Relaxed point defects in LuScO3 (P63cm)

Each is one defect in a periodic cell, named by the atoms that it adds and removes. Nearby atoms may have rearranged, and its site needn't be the most stable one. Unless it was free, the lattice is the bulk crystal's, which may come from another functional.

One O vacancy (Lu18O53Sc18), relaxed in r2SCAN:
89
Lattice="-9.1236 -5.2675 0 9.1236 -5.2675 0 0 0 12.0857" pbc="T T T"
Lu 0 -7.023 0.338
Lu -3.042 -8.773 0.48
Lu -6.087 -3.515 0.48
Lu 0.005 -3.514 0.48
Lu -3.041 -1.756 0.465
Lu 3.041 -1.756 0.464
O -3.979 -6.873 1.241
O -7.265 -5.277 1.241
O 4.894 -5.275 1.24
O -3.962 -3.659 1.24
O 2.12 -3.653 1.241
O -0.933 -1.601 1.24
O -0.895 -8.871 1.252
O 2.048 -6.874 1.252
O -1.153 -5.325 1.252
O -6.079 -3.513 2.989
O -0.001 -3.508 2.989
O 6.08 -3.514 2.989
O -3.041 -1.756 3.011
O 3.041 -1.756 3.018
Sc -1.02 -8.794 3.282
Sc -4.055 -7.027 3.288
Sc 2.044 -7.021 3.282
Sc -7.092 -5.266 3.288
Sc -1.024 -5.254 3.282
Sc 5.071 -5.269 3.286
Sc -4.055 -3.509 3.286
Sc 2.024 -3.509 3.288
Sc -1.016 -1.757 3.286
O -3.05 -5.27 3.629
O 3.044 -5.259 3.629
O 0.007 -0.006 3.629
O -1.118 -8.646 5.298
O -4.141 -7.181 5.313
O 1.964 -7.18 5.298
O -6.916 -5.263 5.313
O 5.245 -5.266 5.313
O -0.847 -5.244 5.298
O -4.145 -3.36 5.313
O 1.934 -3.358 5.313
O -1.1 -1.909 5.313
Lu -3.045 -5.266 6.027
Lu 3.044 -5.265 6.027
Lu 0 -0.004 6.027
Lu 0 -7.023 6.416
Lu -6.078 -3.511 6.512
Lu -0.002 -3.508 6.512
Lu 6.081 -3.515 6.512
Lu -3.041 -1.756 6.504
Lu 3.041 -1.756 6.503
O 0.919 -8.908 7.267
O -2.092 -6.876 7.267
O 3.975 -6.873 7.288
O -4.897 -5.273 7.284
O 1.173 -5.285 7.267
O 7.266 -5.274 7.288
O -2.118 -3.656 7.288
O 3.964 -3.658 7.284
O 0.933 -1.604 7.284
O -3.042 -8.777 9.039
O -6.084 -3.514 9.039
O 0.003 -3.512 9.039
O 0 -7.023 9.117
O -3.041 -1.756 9.08
O 3.041 -1.756 9.066
Sc 1.011 -8.783 9.308
Sc -2.029 -7.019 9.308
Sc 4.054 -7.028 9.334
Sc -5.071 -5.266 9.331
Sc 1.018 -5.268 9.308
Sc 7.093 -5.264 9.334
Sc -2.023 -3.51 9.334
Sc 4.057 -3.51 9.331
Sc 1.014 -1.758 9.331
O -3.043 -5.263 9.667
O 3.046 -5.269 9.667
O -0.004 -0.004 9.667
O 1.124 -8.651 11.336
O -1.972 -7.183 11.336
O 0.848 -5.236 11.336
O 4.125 -7.176 11.367
O -5.24 -5.261 11.359
O 6.929 -5.252 11.367
O -1.93 -3.375 11.367
O 4.146 -3.367 11.359
O 1.094 -1.907 11.359
Lu -9.118 -5.269 12.075
Lu -3.046 -5.272 12.075
Lu 3.04 -5.262 12.075
